Relaxed structures from a DFT study of interstitial O at the coincidence interface of Al3Sc(111) with Si-terminated 3C-SiC(111)

They can include metastable forms and reference structures, such as a clean host or a free molecule. Learned potentials proposed many of the starting structures, and made any amorphous part.

A periodic cell (Al72C52OSc24Si52), relaxed in r2SCAN with the first 42 atoms held:
201
Lattice="11.5584 0 0 -5.7792 10.0099 0 -5.7792 3.3366 24.418" pbc="T T T"
Si -1.353 5.386 20.948
Si -3.546 7.731 20.938
Si -0.467 8.432 20.938
Si -5.741 10.021 20.948
Si -2.613 10.748 20.938
Si 0.468 11.504 20.948
Si 0.934 3.042 20.951
Si 4.047 3.822 20.981
Si -4.425 4.646 20.951
Si 1.764 6.127 20.981
Si -6.657 6.952 20.981
Si 2.645 9.213 20.951
Si -7.988 12.307 20.989
C -3.136 5.917 21.523
C -0.034 6.62 21.521
C -5.331 8.262 21.521
C -2.209 8.97 21.458
C 0.899 9.693 21.523
C -4.389 11.3 21.523
C -1.26 12.028 21.521
C -0.912 3.6 21.637
C 2.263 4.311 21.634
C -6.189 5.163 21.634
C 3.079 7.427 21.634
C -7.508 10.533 21.637
C -9.764 12.778 21.637
Sc -5.177 3.928 23.545
Al -2.055 3.921 23.535
Sc 0.688 4.052 23.545
Al -0.542 6.639 23.52
Al -5.061 8.692 23.52
Sc -7.916 8.92 23.545
Al -6.658 11.362 23.535
Al -9.471 11.628 23.535
Al -1.023 11.58 23.52
Al 3.391 4.073 23.639
Al -6.547 6.259 23.639
Al -3.393 6.317 23.55
Al 2.309 6.569 23.639
Al 0.681 9.271 23.55
Al -3.914 11.323 23.55
Sc -2.209 8.97 23.655
Al 4.989 1.503 1.441
Al -5.18 8.995 1.448
Al -0.8 1.434 1.521
Al 2.089 1.431 1.455
Al 7.809 1.484 1.516
Sc 0.671 3.9 1.47
Al -2.23 4.026 1.525
Al 3.567 3.987 1.519
Sc 6.459 4.066 1.461
Al 2.045 6.44 1.512
Al -3.669 6.527 1.461
Al -0.812 6.454 1.458
Al 4.938 6.532 1.52
Sc -2.261 8.99 1.491
Al 0.576 8.993 1.453
Sc 3.427 8.985 1.462
Sc 3.479 2.319 3.804
Al 6.362 2.342 3.842
Sc 9.245 2.331 3.822
Al 7.82 4.857 3.835
Al -2.306 7.334 3.849
Sc 0.572 7.332 3.824
Sc 6.364 7.355 3.823
Al -3.767 9.842 3.844
Al -0.86 9.839 3.839
Al 2.011 9.836 3.841
Al 0.584 2.315 3.851
Al -0.855 4.827 3.861
Al 2.036 4.825 3.863
Al 4.914 4.855 3.856
Al 3.458 7.336 3.865
Al 4.899 9.835 3.86
Al -0.917 3.191 6.197
Al 1.981 3.189 6.202
Al 4.858 3.173 6.188
Al 7.753 3.181 6.179
Sc -2.371 5.704 6.232
Al 0.532 5.691 6.221
Al 6.303 5.698 6.196
Al -3.813 8.197 6.21
Al -0.912 8.177 6.214
Al 1.988 8.185 6.222
Al 4.861 8.201 6.234
Sc -5.241 10.7 6.239
Al -2.363 10.687 6.187
Sc 0.525 10.66 6.204
Al 3.427 10.685 6.195
Sc 3.421 5.693 6.261
Al 4.781 1.501 8.506
Al 7.703 1.527 8.491
Sc 6.251 4.026 8.51
Al -2.424 4.053 8.534
Sc -2.414 9.025 8.547
Al -0.96 1.562 8.556
Al 1.93 1.553 8.598
Al 3.386 4.031 8.589
Sc 0.477 4.063 8.569
Al -0.972 6.53 8.611
Al -3.887 6.553 8.617
Al 1.937 6.56 8.63
Al 4.825 6.561 8.626
Al -5.3 9.071 8.626
Sc 3.392 9.079 8.617
Al 0.49 9.028 8.659
Al 6.096 2.384 10.685
Sc -2.563 2.365 10.81
Sc 3.359 2.368 10.924
Al -1.127 4.848 10.929
Al 1.951 4.913 10.916
Al -2.519 7.361 10.941
Al -1.022 9.764 10.943
Al -3.848 9.964 10.923
Al 0.408 2.474 10.993
Al -3.999 4.891 10.951
Al 4.757 4.872 10.966
Sc 0.42 7.267 11.024
Al 3.393 7.339 11.002
Sc -5.345 7.505 11.044
Al -6.753 10.017 11.008
Al 2.006 9.722 11.147
O 1.222 11.391 11.899
Si -2.079 2.288 13.45
Si 0.968 3.011 13.44
Si 4.104 3.821 13.405
Si -4.33 4.58 13.444
Si -1.228 5.336 13.431
Si 1.863 6.12 13.415
Si 4.921 6.851 13.438
Si -3.43 7.625 13.411
Si -0.377 8.543 13.43
Si -5.731 9.941 13.444
Si -2.625 10.717 13.383
Si 2.751 9.213 13.489
Si 0.656 11.512 13.555
C 4.571 2 13.973
C 2.31 4.319 14.042
C 0.082 6.681 13.987
C -5.253 8.133 13.99
C 7.664 2.806 14.128
C -0.769 3.569 14.11
C 5.419 5.084 14.065
C -2.999 5.854 14.068
C 3.176 7.395 14.076
C -2.161 8.958 14.052
C 0.974 9.742 14.139
C -7.468 10.479 14.124
C -4.385 11.226 14.064
Si 2.286 4.34 15.947
Si 0.069 6.668 15.931
Si -5.271 8.158 15.932
Si -2.17 8.959 15.946
Si -1.267 12.028 15.928
Si -3.921 2.802 15.993
Si -0.813 3.571 15.976
Si 5.395 5.09 15.96
Si -3.035 5.865 15.956
Si 3.176 7.406 15.971
Si 0.958 9.727 16.003
Si -7.483 10.493 15.988
Si -4.396 11.252 15.954
C 2.726 2.539 16.536
C -1.715 7.164 16.539
C -3.953 9.457 16.541
C 5.833 3.299 16.567
C -2.6 4.08 16.585
C 0.51 4.873 16.557
C 3.616 5.612 16.57
C -4.831 6.373 16.552
C 1.4 7.927 16.572
C -7.042 8.683 16.564
C -0.837 10.24 16.554
C 2.295 11.009 16.594
C -6.16 11.787 16.584
Si 2.716 2.545 18.447
Si -1.742 7.167 18.44
Si -3.961 9.476 18.44
Si -0.851 10.24 18.447
Si 5.816 3.298 18.461
Si -2.625 4.082 18.467
Si 0.479 4.872 18.456
Si 3.599 5.621 18.469
Si -4.852 6.394 18.454
Si 1.374 7.926 18.466
Si -7.055 8.703 18.461
Si 2.276 11.015 18.474
Si -6.182 11.793 18.466
C -3.531 7.678 19.032
C -0.403 8.44 19.036
C -2.629 10.768 19.032
C 0.921 3.081 19.06
C 4.042 3.831 19.079
C -4.419 4.581 19.064
C -1.313 5.366 19.053
C 1.819 6.133 19.084
C -6.636 6.907 19.08
C 2.727 9.216 19.067
C -5.739 10.008 19.053
C 0.497 11.515 19.056
C -7.962 12.302 19.094

A periodic cell (Al72C52OSc24Si52), relaxed in r2SCAN with the first 42 atoms held:
201
Lattice="11.5584 0 0 -5.7792 10.0099 0 -5.7792 3.3366 24.418" pbc="T T T"
Si -1.353 5.386 20.948
Si -3.546 7.731 20.938
Si -0.467 8.432 20.938
Si -5.741 10.021 20.948
Si -2.613 10.748 20.938
Si 0.468 11.504 20.948
Si 0.934 3.042 20.951
Si 4.047 3.822 20.981
Si -4.425 4.646 20.951
Si 1.764 6.127 20.981
Si -6.657 6.952 20.981
Si 2.645 9.213 20.951
Si -7.988 12.307 20.989
C -3.136 5.917 21.523
C -0.034 6.62 21.521
C -5.331 8.262 21.521
C -2.209 8.97 21.458
C 0.899 9.693 21.523
C -4.389 11.3 21.523
C -1.26 12.028 21.521
C -0.912 3.6 21.637
C 2.263 4.311 21.634
C -6.189 5.163 21.634
C 3.079 7.427 21.634
C -7.508 10.533 21.637
C -9.764 12.778 21.637
Sc -5.177 3.928 23.545
Al -2.055 3.921 23.535
Sc 0.688 4.052 23.545
Al -0.542 6.639 23.52
Al -5.061 8.692 23.52
Sc -7.916 8.92 23.545
Al -6.658 11.362 23.535
Al -9.471 11.628 23.535
Al -1.023 11.58 23.52
Al 3.391 4.073 23.639
Al -6.547 6.259 23.639
Al -3.393 6.317 23.55
Al 2.309 6.569 23.639
Al 0.681 9.271 23.55
Al -3.914 11.323 23.55
Sc -2.209 8.97 23.655
Al 5.045 1.495 1.449
Al -0.752 6.447 1.45
Al -5.123 8.99 1.45
Al -0.737 1.426 1.519
Al 2.151 1.423 1.457
Al 7.863 1.478 1.519
Sc 0.733 3.892 1.463
Al -2.174 4.016 1.52
Al 3.629 3.975 1.52
Sc 6.515 4.056 1.462
Al 2.106 6.433 1.519
Al -3.614 6.519 1.457
Al 4.995 6.524 1.516
Sc -2.202 8.98 1.49
Al 0.633 8.989 1.458
Sc 3.483 8.982 1.46
Al 0.703 2.303 3.843
Sc 3.594 2.306 3.82
Sc 9.364 2.319 3.809
Al 7.926 4.836 3.842
Al -2.196 7.317 3.847
Sc 0.679 7.316 3.819
Sc 6.476 7.336 3.818
Al -3.645 9.828 3.845
Al -0.746 9.827 3.844
Al 2.121 9.825 3.844
Al 5.016 9.821 3.849
Al 6.475 2.329 3.855
Al -0.742 4.813 3.855
Al 2.15 4.811 3.865
Al 5.03 4.832 3.862
Al 3.568 7.317 3.862
Al 5.026 3.145 6.22
Al -0.74 3.181 6.181
Al 2.145 3.178 6.214
Al 7.914 3.152 6.174
Sc -2.205 5.687 6.239
Al 0.696 5.682 6.231
Al 6.464 5.653 6.208
Al -3.647 8.168 6.203
Al -0.754 8.164 6.201
Al 2.153 8.159 6.214
Al 5.044 8.161 6.203
Sc 0.69 10.641 6.236
Sc -5.06 10.674 6.227
Al -2.189 10.676 6.205
Al 3.601 10.669 6.168
Sc 3.586 5.664 6.267
Al -0.701 1.541 8.504
Al 7.952 1.463 8.505
Al -2.224 4.015 8.512
Sc -2.241 9.007 8.532
Sc 3.705 9.024 8.534
Al 2.167 1.55 8.623
Al 5.03 1.458 8.608
Sc 6.459 3.935 8.56
Al 3.589 3.994 8.624
Sc 0.674 4.067 8.581
Al -3.686 6.495 8.63
Al -0.768 6.545 8.637
Al 2.16 6.54 8.645
Al 5.05 6.489 8.626
Al -5.053 9.024 8.601
Al 0.719 8.976 8.635
O 0.784 9.259 10.508
Sc -2.184 2.341 10.701
Al 6.565 2.269 10.941
Al -0.945 4.844 10.933
Al -2.321 7.325 10.947
Al 3.635 7.305 10.938
Al -6.377 10.005 10.916
Al -3.637 9.953 10.932
Sc 3.713 2.314 11.023
Al 0.712 2.484 10.997
Al -3.761 4.769 10.994
Al 5.016 4.824 10.971
Al 2.198 4.86 10.99
Sc -5.13 7.434 11.042
Al 2.447 9.804 11.044
Sc 0.633 7.211 11.108
Al -0.884 9.715 11.065
Si -2.218 2.274 13.401
Si 4.001 3.855 13.439
Si -4.4 4.597 13.444
Si -1.28 5.332 13.447
Si 4.869 6.886 13.437
Si -3.48 7.635 13.433
Si -0.478 8.525 13.449
Si -5.819 9.956 13.441
Si -2.729 10.71 13.428
Si 0.448 11.569 13.427
Si 0.877 3.014 13.454
Si 1.808 6.112 13.456
Si 2.659 9.225 13.455
C 4.411 2.027 13.999
C 0.019 6.678 14.014
C -5.31 8.149 13.996
C 7.554 2.811 14.094
C -0.864 3.56 14.105
C 2.224 4.326 14.073
C 5.345 5.107 14.06
C -3.054 5.864 14.074
C 3.117 7.409 14.076
C -2.239 8.957 14.088
C 0.877 9.773 14.068
C -7.561 10.476 14.107
C -4.475 11.227 14.074
Si 0.019 6.67 15.942
Si -5.317 8.166 15.937
Si -1.351 12.041 15.936
Si -3.996 2.798 15.964
Si -0.881 3.571 15.971
Si 2.223 4.343 15.968
Si 5.339 5.101 15.961
Si -3.083 5.867 15.963
Si 3.129 7.416 15.968
Si -2.225 8.96 15.968
Si 0.895 9.754 15.959
Si -7.547 10.497 15.971
Si -4.459 11.257 15.963
C -0.89 10.252 16.547
C 2.66 2.545 16.556
C 5.77 3.304 16.559
C -2.662 4.077 16.577
C 0.453 4.873 16.565
C 3.565 5.62 16.576
C -4.878 6.378 16.553
C -1.762 7.166 16.551
C 1.352 7.946 16.555
C -7.088 8.691 16.563
C -4.003 9.463 16.553
C 2.236 11.015 16.577
C -6.22 11.787 16.581
Si -1.771 7.168 18.446
Si -3.992 9.48 18.447
Si -0.878 10.245 18.444
Si 2.679 2.548 18.457
Si 5.782 3.301 18.457
Si -2.661 4.08 18.462
Si 0.445 4.873 18.46
Si 3.567 5.626 18.471
Si -4.882 6.397 18.456
Si 1.345 7.937 18.456
Si -7.084 8.708 18.459
Si 2.241 11.018 18.462
Si -6.218 11.794 18.464
C -3.556 7.68 19.035
C -0.428 8.444 19.034
C -2.653 10.77 19.035
C 0.89 3.082 19.065
C 4.014 3.834 19.081
C -4.447 4.582 19.064
C -1.342 5.365 19.055
C 1.791 6.139 19.081
C -6.661 6.911 19.081
C 2.701 9.221 19.064
C -5.765 10.012 19.056
C 0.471 11.518 19.054
C -7.991 12.302 19.091

A slab (Al72C52OSc24Si52, net moment 1 μB), relaxed in r2SCAN with the first 42 atoms held:
201
Lattice="11.5584 0 0 -5.7792 10.0099 0 0 0 35.03" pbc="T T F"
Si 0.038 0.011 13.966
Si 3.166 0.738 13.956
Si 6.247 1.494 13.966
Si 9.35 2.297 14.007
Si 0.934 3.042 13.97
Si 4.047 3.822 13.999
Si 7.133 4.646 13.97
Si -1.353 5.386 13.966
Si 1.764 6.127 13.999
Si 4.901 6.952 13.999
Si -3.546 7.731 13.956
Si -0.467 8.432 13.956
Si 2.645 9.213 13.97
C 1.39 1.29 14.541
C 4.519 2.018 14.539
C -3.136 5.917 14.541
C -0.034 6.62 14.539
C 6.227 8.263 14.539
C -2.209 8.97 14.476
C 0.899 9.693 14.541
C 9.83 0.523 14.655
C 7.574 2.768 14.655
C -0.912 3.6 14.655
C 2.263 4.312 14.652
C 5.369 5.163 14.652
C 3.079 7.427 14.652
Al 4.756 1.57 16.538
Al -0.542 6.639 16.538
Al 6.497 8.692 16.538
Al 1.865 1.313 16.568
Al 10.68 1.352 16.554
Al 7.867 1.618 16.554
Al -2.055 3.921 16.554
Sc 6.381 3.928 16.563
Sc 0.688 4.052 16.563
Al -3.393 6.317 16.568
Sc 3.642 8.921 16.563
Al 0.681 9.271 16.568
Al 3.391 4.073 16.657
Al 5.011 6.259 16.657
Al 2.309 6.569 16.657
Sc -2.209 8.97 16.673
Si 3.124 0.758 6.498
Si 6.238 1.525 6.497
Si 9.356 2.296 6.506
Si 0.902 3.071 6.503
Si 4.009 3.841 6.501
Si 7.127 4.599 6.502
Si -1.32 5.377 6.503
Si 1.788 6.153 6.501
Si 4.908 6.91 6.5
Si -3.543 7.683 6.499
Si -0.434 8.456 6.501
Si 2.686 9.226 6.498
Si -5.762 9.995 6.501
C 9.798 0.501 7.078
C 1.346 1.277 7.077
C 4.457 2.045 7.072
C 7.576 2.803 7.077
C -0.875 3.586 7.081
C 2.233 4.359 7.08
C 5.351 5.114 7.079
C -3.101 5.888 7.077
C 0.011 6.665 7.079
C 3.132 7.429 7.076
C 6.238 8.199 7.076
C -2.213 8.973 7.071
C 0.904 9.736 7.073
Si 9.798 0.502 8.98
Si 1.347 1.278 8.979
Si 4.459 2.041 8.976
Si 7.572 2.804 8.979
Si -0.878 3.586 8.982
Si 2.234 4.358 8.983
Si 5.348 5.115 8.982
Si -3.103 5.889 8.979
Si 0.012 6.664 8.98
Si 3.133 7.429 8.98
Si 6.239 8.201 8.978
Si -2.21 8.972 8.973
Si 0.906 9.736 8.976
C 4.908 0.243 9.569
C 8.023 1.009 9.582
C -0.433 1.793 9.583
C 2.68 2.564 9.582
C 5.793 3.318 9.584
C 8.898 4.089 9.583
C 0.455 4.87 9.586
C 3.573 5.633 9.59
C 6.675 6.399 9.583
C -1.769 7.172 9.571
C 1.357 7.94 9.582
C 4.465 8.714 9.584
C -3.988 9.489 9.571
Si 4.91 0.235 11.464
Si 8.024 1.012 11.477
Si -0.434 1.792 11.477
Si 2.688 2.557 11.479
Si 5.795 3.309 11.479
Si 8.9 4.087 11.477
Si 0.447 4.87 11.481
Si 3.571 5.634 11.489
Si 6.677 6.408 11.48
Si -1.775 7.174 11.465
Si 1.348 7.937 11.479
Si 4.471 8.721 11.48
Si -3.982 9.493 11.465
C 0.017 0.01 12.07
C 3.135 0.768 12.054
C 6.256 1.513 12.07
C 9.35 2.297 12.102
C 0.894 3.084 12.084
C 4.023 3.842 12.098
C 7.117 4.591 12.084
C -1.341 5.369 12.07
C 1.793 6.138 12.099
C 4.896 6.921 12.099
C -3.556 7.689 12.055
C -0.426 8.444 12.054
C 2.701 9.227 12.084
Al 0.627 2.307 18.893
Sc 3.477 2.301 18.898
Al 6.432 2.31 18.888
Sc 9.351 2.298 18.927
Al 7.925 4.748 18.895
Al -0.738 4.822 18.888
Sc 6.506 7.218 18.894
Al -2.154 7.3 18.949
Sc 0.732 7.384 18.894
Al -3.682 9.761 18.948
Al 2.162 9.85 18.891
Al 5.022 9.773 18.887
Al -0.785 9.854 18.948
Al 2.08 4.808 18.961
Al 5.035 4.756 18.96
Al 3.601 7.342 18.962
Sc 0.668 0.626 21.249
Sc 6.466 0.646 21.249
Al 3.558 0.628 21.285
Al 9.355 0.625 21.283
Al -0.758 3.137 21.29
Al 2.108 3.136 21.285
Al 5.006 3.128 21.293
Al 7.903 3.132 21.29
Sc -2.194 5.625 21.252
Al 0.686 5.647 21.29
Sc 3.574 5.633 21.269
Al 6.47 5.613 21.28
Al -3.642 8.126 21.285
Al 5.027 8.129 21.29
Al -0.755 8.151 21.286
Al 2.144 8.154 21.28
Al 2.121 1.459 23.638
Al 5.021 1.465 23.638
Al 3.572 3.969 23.649
Al -3.648 6.471 23.64
Al -0.757 6.473 23.639
Al 2.136 6.47 23.644
Al 5.014 6.467 23.643
Al -5.099 8.974 23.636
Sc -2.205 8.975 23.649
Al 0.689 8.982 23.636
Al -0.769 1.465 23.653
Al 7.912 1.471 23.652
Al -2.201 3.962 23.653
Sc 0.69 3.971 23.665
Sc 6.46 3.974 23.665
Sc 3.574 8.969 23.654
Sc 0.686 7.316 25.948
Sc 6.464 7.316 25.948
Al 0.686 2.316 26.03
Sc 3.575 2.276 25.967
Al 6.462 2.314 26.025
Sc 9.354 2.308 26.037
Al -2.205 7.35 26.04
Al -3.634 9.789 26.029
Al -0.776 9.789 26.031
Al 4.989 9.79 26.049
Al -0.735 4.802 26.05
Al 2.113 4.781 26.092
Al 5.037 4.779 26.092
Al 7.886 4.803 26.052
Al 3.574 7.325 26.068
Al 2.161 9.789 26.052
Sc 0.684 0.637 28.319
Sc 6.466 0.637 28.318
Sc -2.202 5.649 28.324
Al 3.575 0.546 28.435
Sc 3.576 5.605 28.439
Al 0.647 5.678 28.436
Al 6.511 5.681 28.438
Al 9.354 0.591 28.526
Al -0.701 3.171 28.545
Al 7.854 3.172 28.546
Al -3.63 8.157 28.494
Al -0.776 8.159 28.491
Al 2.143 8.163 28.514
Al 5.006 8.165 28.512
Al 2.082 3.098 28.577
Al 5.069 3.097 28.573
O 3.577 3.794 29.354

A slab (Al72C52OSc24Si52, net moment 1 μB), relaxed in r2SCAN with the first 42 atoms held:
201
Lattice="11.5584 0 0 -5.7792 10.0099 0 0 0 35.03" pbc="T T F"
Si 0.038 0.011 13.966
Si 3.166 0.738 13.956
Si 6.247 1.494 13.966
Si 9.35 2.297 14.007
Si 0.934 3.042 13.97
Si 4.047 3.822 13.999
Si 7.133 4.646 13.97
Si -1.353 5.386 13.966
Si 1.764 6.127 13.999
Si 4.901 6.952 13.999
Si -3.546 7.731 13.956
Si -0.467 8.432 13.956
Si 2.645 9.213 13.97
C 1.39 1.29 14.541
C 4.519 2.018 14.539
C -3.136 5.917 14.541
C -0.034 6.62 14.539
C 6.227 8.263 14.539
C -2.209 8.97 14.476
C 0.899 9.693 14.541
C 9.83 0.523 14.655
C 7.574 2.768 14.655
C -0.912 3.6 14.655
C 2.263 4.312 14.652
C 5.369 5.163 14.652
C 3.079 7.427 14.652
Al 4.756 1.57 16.538
Al -0.542 6.639 16.538
Al 6.497 8.692 16.538
Al 1.865 1.313 16.568
Al 10.68 1.352 16.554
Al 7.867 1.618 16.554
Al -2.055 3.921 16.554
Sc 6.381 3.928 16.563
Sc 0.688 4.052 16.563
Al -3.393 6.317 16.568
Sc 3.642 8.921 16.563
Al 0.681 9.271 16.568
Al 3.391 4.073 16.657
Al 5.011 6.259 16.657
Al 2.309 6.569 16.657
Sc -2.209 8.97 16.673
Si 3.124 0.758 6.498
Si 6.238 1.525 6.497
Si 9.356 2.296 6.506
Si 0.902 3.071 6.503
Si 4.009 3.841 6.501
Si 7.127 4.599 6.502
Si -1.321 5.377 6.503
Si 1.788 6.153 6.501
Si 4.908 6.91 6.5
Si -3.543 7.683 6.499
Si -0.434 8.456 6.501
Si 2.686 9.226 6.498
Si -5.762 9.995 6.501
C 9.798 0.501 7.078
C 1.346 1.277 7.077
C 4.457 2.045 7.072
C 7.576 2.803 7.077
C -0.875 3.586 7.081
C 2.233 4.359 7.08
C 5.351 5.114 7.079
C -3.101 5.888 7.077
C 0.011 6.665 7.079
C 3.132 7.429 7.076
C 6.238 8.199 7.076
C -2.213 8.973 7.071
C 0.904 9.736 7.073
Si 9.798 0.502 8.979
Si 1.347 1.278 8.979
Si 4.459 2.041 8.976
Si 7.572 2.804 8.979
Si -0.878 3.586 8.982
Si 2.235 4.358 8.983
Si 5.348 5.115 8.982
Si -3.103 5.889 8.979
Si 0.012 6.664 8.98
Si 3.133 7.429 8.98
Si 6.239 8.201 8.978
Si -2.21 8.972 8.973
Si 0.906 9.736 8.976
C 4.908 0.243 9.569
C 8.023 1.008 9.582
C -0.433 1.793 9.583
C 2.68 2.564 9.582
C 5.793 3.318 9.584
C 8.898 4.089 9.583
C 0.456 4.87 9.586
C 3.573 5.633 9.59
C 6.675 6.399 9.583
C -1.769 7.172 9.571
C 1.357 7.94 9.582
C 4.465 8.714 9.584
C -3.989 9.489 9.571
Si 4.91 0.235 11.464
Si 8.024 1.012 11.477
Si -0.434 1.792 11.477
Si 2.688 2.557 11.479
Si 5.795 3.31 11.479
Si 8.9 4.087 11.477
Si 0.447 4.87 11.481
Si 3.571 5.634 11.489
Si 6.677 6.408 11.48
Si -1.775 7.173 11.465
Si 1.348 7.937 11.479
Si 4.471 8.721 11.48
Si -3.982 9.493 11.465
C 0.017 0.01 12.07
C 3.135 0.768 12.054
C 6.256 1.513 12.07
C 9.35 2.297 12.102
C 0.894 3.084 12.084
C 4.023 3.842 12.098
C 7.117 4.591 12.084
C -1.341 5.368 12.071
C 1.794 6.138 12.099
C 4.896 6.921 12.099
C -3.556 7.689 12.055
C -0.426 8.444 12.054
C 2.701 9.226 12.084
Al 0.628 2.307 18.892
Sc 3.478 2.3 18.895
Al 6.431 2.31 18.887
Sc 9.351 2.297 18.924
Al 7.925 4.748 18.891
Al -0.738 4.821 18.883
Sc 6.505 7.22 18.898
Al -2.154 7.3 18.949
Sc 0.732 7.384 18.899
Al -3.683 9.761 18.949
Al 2.163 9.848 18.893
Al 5.022 9.772 18.888
Al -0.784 9.853 18.949
Al 2.08 4.806 18.961
Al 5.036 4.755 18.96
Al 3.602 7.341 18.962
Sc -2.194 5.625 21.246
Sc 0.667 0.621 21.25
Al 3.558 0.63 21.288
Sc 6.468 0.642 21.251
Al 9.355 0.621 21.287
Al -0.757 3.137 21.277
Al 2.106 3.133 21.273
Al 5.008 3.126 21.282
Al 7.901 3.133 21.277
Al 0.686 5.649 21.286
Sc 3.574 5.637 21.274
Al 6.469 5.614 21.276
Al -3.641 8.124 21.291
Al -0.754 8.149 21.292
Al 5.028 8.128 21.3
Al 2.143 8.154 21.29
Al -0.763 1.462 23.644
Al 2.12 1.461 23.638
Al 5.024 1.466 23.638
Al 7.908 1.468 23.644
Al -2.202 3.966 23.637
Sc 0.688 3.962 23.638
Al 3.573 3.961 23.63
Sc 6.463 3.963 23.638
Al -3.643 6.465 23.644
Al -0.758 6.468 23.642
Sc -2.204 8.98 23.648
Al 2.123 6.475 23.66
Al 5.029 6.471 23.659
Al -5.093 8.969 23.658
Al 0.683 8.975 23.659
Sc 3.575 8.974 23.672
Al 0.685 2.338 26.043
Sc 3.575 2.304 25.955
Al 6.466 2.335 26.041
Sc 9.355 2.289 25.983
Al -0.742 4.775 26.022
Al 2.112 4.784 26.032
Al 5.04 4.785 26.03
Al 7.895 4.775 26.023
Al -2.203 7.298 25.955
Sc 0.662 7.299 26.025
Sc 6.493 7.298 26.024
Al -3.611 9.803 26.048
Al -0.795 9.804 26.05
Al 3.577 7.336 26.066
Al 2.144 9.787 26.072
Al 5.009 9.787 26.071
Sc 0.687 0.663 28.336
Sc 6.468 0.662 28.335
Sc 3.577 5.64 28.332
Al 0.736 5.533 28.405
Al 6.419 5.531 28.402
Sc -2.201 5.702 28.353
Al 3.579 0.724 28.503
Al -0.744 3.151 28.524
Al 2.115 3.152 28.491
Al 5.04 3.151 28.493
Al 7.898 3.153 28.522
Al 9.359 0.639 28.551
Al 2.139 8.166 28.569
Al 5.014 8.166 28.567
Al -3.683 8.275 28.552
Al -0.716 8.274 28.555
O -2.201 7.506 29.277
